Relaxed structures: amorphous Zn51Ge23W20Ga6 oxide

A learned potential made each cell by melting and quenching, and DFT then relaxed it at 0 K.

A cell of the glass, with its volume free (Ga2Ge9O65W8Zn20), relaxed in r2SCAN+rVV10:
104
Lattice="11.1813 0 0 0 11.1813 0 0 0 11.1813" pbc="T T T"
Zn 2.073 0.365 0.099
W 5.119 4.447 0.283
O 10.6 9.589 0.254
Zn 6.031 10.476 0.348
O 5.984 7.314 0.408
O 7.756 9.573 0.466
Ge 10.759 2.26 0.81
O 2.028 7.914 0.793
O 1.296 1.922 0.881
O 10.693 4.026 1.016
Zn 3.607 9.032 1.209
W 7.435 7.711 1.381
O 6.174 3.504 1.494
O 4.482 5.539 1.518
O 3.07 10.815 1.491
Zn 9.471 10.472 1.567
Zn 2.651 3.119 1.723
O 9.779 1.288 1.84
O 10.81 6.325 1.82
Zn 2.763 6.451 1.898
O 1.834 4.82 2.011
O 6.133 0.146 2.098
O 7.679 6.143 2.16
O 9.222 8.338 2.18
Zn 5.634 1.949 2.599
Zn 7.585 4.338 2.807
W 0.066 4.532 2.839
O 3.745 7.873 2.848
O 6.661 8.722 2.779
O 3.738 2.056 2.859
Ga 2.951 0.411 3.141
W 10.471 7.544 3.221
O 9.518 4.19 3.283
O 0.482 8.831 3.32
O 8.682 10.741 3.311
Ge 6.965 10.392 3.383
O 0.749 3.025 3.506
Zn 9 1.457 3.685
O 7.134 2.455 3.876
O 1.311 0.38 4.024
O 0.421 5.926 4.096
O 4.037 10.374 4.08
Ge 3.8 8.666 4.386
O 7.184 5.039 4.687
O 9.481 7.372 4.663
Zn 0.936 9.899 4.917
O 6.6 10.813 4.998
Ga 0.966 1.836 5.118
O 10.181 1.934 5.202
Ge 6.661 3.495 5.293
Zn 4.986 0.391 5.426
O 2.341 8.562 5.356
O 4.931 3.544 5.462
O 5.056 8.149 5.541
Zn 8.651 5.933 5.597
O 3.381 1.32 5.694
O 1.808 3.409 5.852
O 10.398 9.675 5.921
Zn 0.857 5.217 5.971
O 10.08 4.722 6.172
Ge 3.497 2.924 6.318
Ge 9.52 3.072 6.38
O 7.765 3.015 6.587
O 7.601 7.239 6.622
O 1.124 0.682 6.78
O 5.343 5.839 7.02
W 5.927 7.513 7.086
O 10.781 7.151 7.238
Zn 2.608 7.889 7.15
O 5.559 1.012 7.323
O 2.089 5.995 7.306
W 10.498 8.905 7.507
O 1.256 9.126 7.77
O 6.056 9.511 7.776
O 10.237 2.552 7.866
O 3.65 3.442 7.993
O 3.351 10.661 8.069
Zn 3.801 5.408 8.192
O 4.174 7.798 8.274
W 1.382 11.045 8.341
O 8.952 8.897 8.419
W 5.125 10.903 8.417
O 10.808 10.63 8.623
Zn 0.674 6.092 8.651
O 6.485 7.287 9.018
Ge 10.405 3.503 9.314
O 1.843 1.274 9.416
O 0.847 4.23 9.384
Zn 2.45 3.125 9.492
O 9.498 5.004 9.56
Zn 7.766 5.952 9.667
O 5.593 0.387 10.009
O 0.131 7.373 9.998
Ge 4.941 7.533 9.968
O 4.146 5.914 10.114
O 1.756 9.99 10.146
O 6.471 4.701 10.312
Zn 9.049 8.999 10.293
O 10.121 2.139 10.374
O 4.607 9.148 10.656
Ge 0.862 8.688 10.944
O 3.746 3.311 11.032
O 8.604 7.155 11.055
Zn 10.248 6.021 11.158

A cell of the glass, with its volume free (Ga2Ge9O61W7Zn19), relaxed in r2SCAN+rVV10:
98
Lattice="10.7731 0 0 0 10.7731 0 0 0 10.7731" pbc="T T T"
O 9.988 8.883 0.013
O 9.298 0.976 0.283
O 0.64 6.598 0.386
Ge 4.522 5.207 0.536
Zn 0.149 2.139 0.553
Zn 8.233 5.08 0.676
O 9.953 3.891 0.928
Zn 7.517 1.058 0.974
W 7.011 8.647 1.063
O 2.991 5.453 1.311
O 5.257 8.645 1.317
O 5.891 5.053 1.617
Zn 2.346 10.222 1.732
O 7.62 7.151 1.835
O 4.113 0.423 1.852
O 7.663 10.067 1.877
O 1.142 1.03 2.126
Zn 0.896 7.308 2.167
O 6.716 1.886 2.621
Ge 10.088 4.314 2.637
O 2.216 8.526 2.576
O 4.128 3.046 2.734
O 8.263 4.833 2.665
O 1.02 3.465 2.791
Zn 2.72 4.375 2.921
W 4.902 1.475 3.005
O 10.713 5.894 3.123
W 6.598 5.645 3.342
O 10.085 8.577 3.447
O 5.267 6.824 3.506
Zn 3.545 7.618 3.512
W 0.553 1.778 3.716
O 9.708 2.965 3.798
O 9.726 0.626 3.855
Zn 8.079 1.783 4.016
O 5.879 10.578 3.989
O 2.804 5.86 4.172
Zn 9.569 6.832 4.283
O 1.191 10.772 4.425
O 6.175 4.354 4.464
O 4.018 1.212 4.602
O 7.638 6.673 4.598
W 10.455 9.758 4.743
O 3.542 9.068 5.046
O 1.52 2.388 5.09
W 4.922 10.148 5.469
O 7.465 1.672 5.839
Ge 2.836 5.357 5.836
O 0.601 8.667 5.896
O 9.014 9.957 5.877
O 3.911 4.014 6.143
Zn 3.213 2.093 6.235
O 9.614 6.656 6.236
O 1.192 4.932 6.268
O 5.953 8.981 6.351
Zn 5.839 3.806 6.495
Ga 7.752 6.506 6.462
O 10.135 1.549 6.581
Zn 2.414 8.57 6.684
O 4.441 0.466 6.836
O 3.262 6.788 6.85
Zn 0.499 3.051 7.107
W 8.519 1.034 7.198
O 7.144 5.003 7.214
Ga 0.057 5.843 7.382
Zn 9.75 8.609 7.359
O 7.829 7.868 7.716
O 2.131 2.349 7.827
O 2.047 9.958 7.85
O 7.038 10.712 7.961
O 5.447 2.693 8.103
O 10.262 4.331 8.205
Ge 6.614 9.015 8.24
O 8.314 2.266 8.418
O 9.517 10.328 8.372
Zn 3.741 6.122 8.542
O 0.171 7.383 8.475
Zn 8.426 4.432 8.632
Zn 5.188 0.595 8.693
O 4.96 9.18 8.823
O 2.548 4.753 9.039
Ge 2.812 2.955 9.359
Ge 2.303 10.636 9.381
O 3.485 1.195 9.632
Ge 6.031 2.94 9.732
O 0.779 0.514 10.027
O 8.812 6.233 9.996
Ge 9.975 10.489 10.05
O 7.197 4.142 10.106
O 4.723 6.516 10.115
Ge 10.198 7.249 10.097
O 7.273 8.865 10.058
O 6.199 1.342 10.399
O 4.472 3.617 10.429
Zn 4.202 8.427 10.452
O 1.705 3.046 10.723
O 2.644 9.481 10.672
Zn 1.43 4.934 10.77

A cell of the glass, with its volume free (Ga2Ge8O62W8Zn19), relaxed in r2SCAN+rVV10:
99
Lattice="10.9467 0 0 0 10.9467 0 0 0 10.9467" pbc="T T T"
O 5.734 6.351 0
O 1.606 10.278 0.029
O 1.447 4.152 0.155
W 1.362 2.342 0.269
Zn 0.405 8.796 0.298
Zn 8.881 1.649 0.425
O 8.7 4.61 0.39
O 5.055 0.387 0.796
Zn 4.873 4.8 0.775
Ge 2.916 7.362 0.769
O 4.213 8.531 0.763
O 7.748 0.071 0.888
O 10.7 1.945 0.927
Zn 3.294 10.353 0.898
Ga 6.047 7.836 1.025
O 2.723 1.711 1.242
O 9.621 9.294 1.302
O 3.227 5.76 1.381
O 10.727 6.153 1.37
W 9.069 5.617 1.8
O 8.121 7.152 1.772
O 1.663 8.233 1.851
Ge 6.362 10.846 1.931
O 5.226 3.316 2.015
Zn 1.48 5.071 2.004
O 8.147 2.458 2.15
O 6.531 9.124 2.369
Zn 4.15 1.558 2.571
O 5.396 6.774 2.734
O 7.268 4.863 2.773
Ga 8.616 8.76 2.825
O 3.508 10.532 2.937
W 6.773 3.152 3.011
O 1.369 3.443 3.111
O 6.102 1.086 3.173
Ge 0.883 7.733 3.344
O 9.638 5.002 3.463
O 1.375 6.123 3.698
O 10.131 7.932 3.706
Zn 10.509 3.329 3.918
O 8.233 10.242 3.948
O 3.92 2.331 4.339
W 5.86 7.291 4.338
O 9.524 1.802 4.358
O 7.641 7.618 4.402
Ge 3.293 9.671 4.382
Ge 2.379 3.104 4.521
O 1.836 8.624 4.575
O 6.683 3.05 4.838
O 4.672 8.621 4.833
Zn 9.274 6.505 4.96
W 9.166 0.273 5.147
O 1.352 1.804 5.186
O 10.663 10.314 5.271
O 5.645 5.927 5.413
O 2.665 4.447 5.628
Zn 1.287 5.738 5.572
O 10.873 3.949 5.786
Zn 5.065 2.028 5.947
O 2.902 10.448 5.899
Zn 6.8 4.479 6.26
O 8.553 5.183 6.267
Zn 1.035 9.396 6.336
O 5.447 0.134 6.407
O 10.716 6.549 6.41
Ge 2.101 0.984 6.535
O 8.397 0.608 6.726
O 3.286 2.043 7.215
O 8.989 8.551 7.231
O 5.647 3.33 7.313
W 10.089 4.6 7.27
O 0.936 0.152 7.507
Zn 2.546 3.789 7.5
O 0.906 8.332 7.892
O 5.779 8.495 7.938
W 5.268 10.224 7.968
O 9.259 3.28 8.126
O 0.872 4.655 8.135
W 10.17 7.719 8.174
Zn 8.271 1.09 8.584
O 3.587 5.071 8.56
O 6.645 5.313 8.634
O 9.605 5.984 8.644
Ge 5.156 4.289 8.713
O 3.644 10.36 8.659
O 6.325 0.221 9.06
Zn 1.688 10.721 9.191
Zn 6.394 7.181 9.262
O 1.549 1.856 9.544
Zn 7.98 4.186 9.573
Zn 1.875 5.495 9.61
O 9.301 0.001 9.821
O 9.913 8.385 9.87
O 7.652 2.334 10.008
O 5 3.413 10.227
O 1.853 7.254 10.336
Zn 5.862 1.669 10.461
O 7.184 8.603 10.539
Ge 8.602 9.671 10.798

A cell of the glass, with its volume free (Ga2Ge9O61W7Zn19), relaxed in r2SCAN+rVV10:
98
Lattice="10.9936 0 0 0 10.9936 0 0 0 10.9936" pbc="T T T"
O 4.922 7.545 0.143
Zn 10.683 6.599 0.167
Zn 10.615 10.835 0.219
O 8.975 1.039 0.326
O 0.817 1.256 0.626
Zn 2.52 5.706 0.712
W 2.099 2.416 0.847
O 5.498 2.651 0.785
O 1.357 4.088 1.046
Zn 8.011 10.18 1.11
O 1.266 7.164 1.249
O 9.779 9.356 1.182
Ge 2.148 8.679 1.374
O 4.633 10.525 1.666
O 3.949 5.328 1.944
O 9.942 5.575 1.865
Zn 5.671 1.126 1.999
Zn 8.634 2.104 1.985
Zn 5.658 4.178 2.019
Zn 5.061 7.003 2.025
O 7.759 3.781 2.221
O 2.988 1.917 2.337
O 6.59 5.881 2.287
O 1.328 9.992 2.254
O 7.503 0.512 2.38
O 3.397 8.226 2.549
Zn 0.19 4.222 2.728
W 8.365 5.509 2.825
Ga 10.608 9.394 2.818
O 10.366 2.496 2.862
O 5.808 8.53 3.234
Ge 4.424 9.587 3.163
O 8.357 7.319 3.259
Zn 2.217 0.428 3.473
Zn 3.145 4.77 3.602
O 1.368 5.087 3.937
O 10.047 10.815 3.874
O 5.771 1.395 4.005
O 4.824 3.905 3.99
O 10.802 8.236 4.181
Zn 7.619 0.389 4.342
Ge 10.395 1.499 4.34
Ga 7.156 8.117 4.421
O 3.641 10.479 4.41
O 8.781 4.943 4.458
Zn 0.515 6.587 4.607
O 1.127 1.451 4.693
O 8.818 1.813 5.081
O 7.853 9.652 5.063
W 5.191 2.604 5.239
Zn 9.708 9.279 5.433
O 6.739 6.983 5.788
Zn 8.492 3.614 5.861
O 3.579 2.542 5.995
O 6.534 3.33 6.134
O 10.592 3.604 6.196
O 4.902 8.844 6.333
O 5.446 0.737 6.455
Zn 1.89 1.51 6.463
O 0.259 6.652 6.519
W 4.434 10.414 7.062
O 2.724 10.849 7.082
O 10.82 1.211 7.154
O 10.344 9.313 7.162
Ge 6.283 7.748 7.274
O 2.597 5.35 7.391
O 8.687 4.245 7.835
O 2.313 8.08 7.825
O 7.13 9.253 7.77
W 10.947 3.268 7.899
W 1.362 6.544 7.898
O 1.702 2.763 8.002
Ge 10.325 10.773 8.017
O 7.525 6.689 8.281
O 4.959 7.166 8.287
O 4.996 3.177 8.635
Zn 3.243 3.897 8.582
O 0.329 4.862 8.636
O 8.635 0.188 8.724
O 4.945 10.3 8.847
Ge 6.887 10.358 9.099
W 7.922 5.204 9.171
O 10.021 2.474 9.316
Zn 1.525 9.029 9.323
O 0.279 10.47 9.465
O 6.669 1.142 9.633
O 0.616 7.193 9.56
Ge 8.493 1.716 9.787
Ge 4.838 6.391 9.838
O 7.596 3.304 10.012
O 3.332 5.498 9.957
Ge 5.811 2.761 10.055
O 6.19 5.231 10.054
O 9.133 5.741 10.306
O 3.109 2.428 10.418
O 6.813 9.644 10.692
O 2.728 9.306 10.844
Zn 4.751 9.491 10.931

A cell of the glass, with its volume free (Ga2Ge8O62W8Zn19), relaxed in r2SCAN+rVV10:
99
Lattice="10.9467 0 0 0 10.9467 0 0 0 10.9467" pbc="T T T"
O 0.656 7.652 0.031
Zn 4.228 5.33 0.22
O 8.927 5.817 0.199
O 3.58 7.058 0.579
O 1.236 1.682 0.696
Zn 0.062 5.997 0.776
Ge 4.986 0.674 0.875
O 5.502 2.385 0.903
Zn 5.25 7.91 1.01
O 8.672 8.987 1.328
Zn 2.415 3.15 1.394
O 10.878 10.306 1.53
Ge 7.897 5.623 1.599
O 0.922 4.607 1.723
O 5.181 10.018 1.716
O 6.843 6.966 1.79
O 7.378 3.99 1.936
O 3.505 1.077 2.023
Zn 1.66 0.086 2.098
O 4.699 4.832 2.056
Ge 5.734 3.434 2.273
O 9.33 5.56 2.702
W 9.81 9.257 2.707
O 10.741 7.76 2.775
O 2.473 9.245 2.763
Ge 4.161 9.552 3.141
O 4.868 7.916 3.193
O 2.503 3.274 3.38
Ge 1.364 4.627 3.411
Zn 4.182 6.056 3.433
O 5.341 2.615 3.747
O 2.28 6.078 3.747
Zn 6.805 7.758 3.72
Zn 1.546 7.858 3.717
Ga 3.549 1.608 3.93
O 8.29 8.993 3.891
O 1.704 0.728 3.951
O 10.553 10.275 4.131
O 7.356 5.887 4.313
W 8.899 5.017 4.449
O 4.421 10.702 4.405
O 10.903 4.432 4.484
O 8.364 3.371 4.752
O 4.778 5.361 5.201
O 7.918 0.813 5.409
W 0.811 0.213 5.528
Zn 4.94 3.44 5.545
O 0.799 7.577 5.509
Zn 8.639 9.94 5.537
O 5.891 7.858 5.626
O 3.805 1.925 5.789
O 9.348 5.902 6.024
O 0.927 1.846 6.178
Zn 4.046 0.074 6.35
Zn 0.274 3.618 6.284
O 2.139 10.278 6.291
O 3.184 7.257 6.371
W 4.962 6.686 6.545
W 8.017 2.119 6.608
O 10.265 10.602 6.574
O 6.591 3.281 6.702
O 8.415 8.551 6.926
O 9.587 2.836 7.01
O 0.946 5.206 7.093
W 1.421 6.972 7.077
Ge 8.333 6.85 7.156
O 6.809 5.949 7.274
O 4.651 4.951 7.673
O 5.075 10.345 7.86
Zn 9.924 9.365 8.041
O 7.639 1.174 8.114
O 0.482 8.118 8.062
O 4.949 7.511 8.198
W 6.126 4.356 8.58
O 9.19 6.627 8.654
O 2.343 6.41 8.827
O 1.711 2.499 8.864
O 8.008 4.109 8.913
Zn 5.835 0.753 9.039
O 5.413 2.737 8.961
Ge 4.66 9.05 9.01
Zn 1.736 4.614 9.205
Ge 9.295 5.129 9.549
O 3.015 9.135 9.508
O 0.705 10.778 9.565
O 9.109 9.865 9.715
Zn 3.62 2.392 9.781
Zn 8.432 0.793 9.943
O 10.895 4.643 9.941
W 0.622 1.534 9.965
O 9.853 2.02 9.979
O 5.888 5.214 10.111
O 4.127 0.632 10.27
Ga 2.351 7.61 10.265
O 5.847 8.716 10.272
O 3.004 3.957 10.65
Zn 10.676 9.292 10.739
O 6.736 0.346 10.801
Zn 7.514 9.404 10.803

A cell of the glass, with its volume free (Ga4Ge9O64W7Zn19), relaxed in r2SCAN+rVV10:
103
Lattice="11.0665 0 0 0 11.0665 0 0 0 11.0665" pbc="T T T"
O 3.994 8.055 0.151
Ga 3.05 1.047 0.288
Zn 8.464 9.282 0.432
Zn 1.383 4.437 0.604
O 6.977 8.05 0.592
O 8.209 0.122 0.823
Ge 10.204 6.518 0.838
O 1.362 9.48 0.821
O 4.534 2.018 0.96
Ge 2.968 8.825 1.313
Ge 0.269 1.605 1.446
O 9.883 8.168 1.369
O 5.48 5.942 1.586
O 1.942 1.12 1.794
O 0.324 5.74 1.831
Zn 3.571 5.865 1.751
O 0.204 3.274 1.918
W 6.531 7.251 2.204
O 2.563 4.284 2.284
O 2.64 7.411 2.345
Ge 8.681 0.303 2.525
O 10.467 0.572 2.541
O 3.43 10.014 2.517
Zn 3.686 2.798 2.675
O 8.077 6.585 2.79
O 7.955 1.801 3.108
O 5.904 8.653 3.083
Zn 10.055 8.779 3.323
O 8.498 9.883 3.356
W 0.712 4.459 3.49
Zn 1.793 10.807 3.454
O 4.15 1.11 3.593
O 0.793 9.179 3.762
O 10.109 4.452 4.079
O 5.671 6.276 4.125
Ga 1.866 7.736 4.057
Zn 4.434 9.285 4.086
O 4.763 3.35 4.346
O 1.33 5.963 4.254
Zn 8.594 5.65 4.443
O 7.243 4.193 4.487
O 1.518 3.302 4.597
Ge 7.814 2.563 4.674
O 9.998 7.238 4.661
O 3.351 8.11 5.052
O 2.09 0.55 5.24
W 5.271 4.922 5.181
W 4.722 1.221 5.258
O 6.496 1.612 5.477
O 9.138 2.327 5.749
O 4.918 10.532 5.725
O 3.581 5.283 5.826
Zn 2.506 3.738 6.262
O 8.48 6.298 6.382
W 10.37 7.329 6.442
O 1.056 7.641 6.372
O 3.906 2.177 6.544
Ge 1.361 0.914 6.759
O 6.101 4.867 6.759
Zn 3.08 7.435 6.794
O 5.974 7.494 6.794
O 9.692 8.855 6.993
Zn 5.456 9.277 7.223
O 10.802 0.451 7.276
Ga 9.42 1.764 7.417
O 1.375 2.608 7.446
W 7.202 6.473 7.729
O 10.581 6.034 7.798
O 2.533 0.337 8.005
O 3.724 8.877 8.033
O 3.84 4.014 8.428
Zn 9.717 10.146 8.365
O 2.819 6.416 8.462
O 8.453 0.646 8.595
Zn 3.546 2.05 8.565
O 8.011 7.627 8.732
O 9.918 2.892 8.752
O 7.704 4.95 8.768
O 6.241 9.666 8.938
Zn 6.609 0.376 8.959
Zn 1.031 6.151 9.022
Ge 2.762 9.937 8.978
Zn 9.646 4.817 9.117
O 1.179 9.192 9.104
O 5.509 6.542 9.199
O 5.316 1.673 9.368
Ga 0.64 2.686 9.37
W 4.068 5.432 9.453
O 0.571 4.463 9.922
O 2.311 2.234 10.138
Zn 5.517 8.455 10.173
O 9.882 9.684 10.205
Zn 8.854 1.474 10.498
O 5.419 4.331 10.548
O 0.227 7.122 10.538
O 3.469 10.58 10.459
Ge 0.31 8.897 10.635
Zn 7.349 4.787 10.694
O 10.812 1.56 10.834
Ge 5.69 2.606 10.815
O 3.03 5.405 10.926
O 7.422 2.737 11.026
O 9.077 5.505 11.061
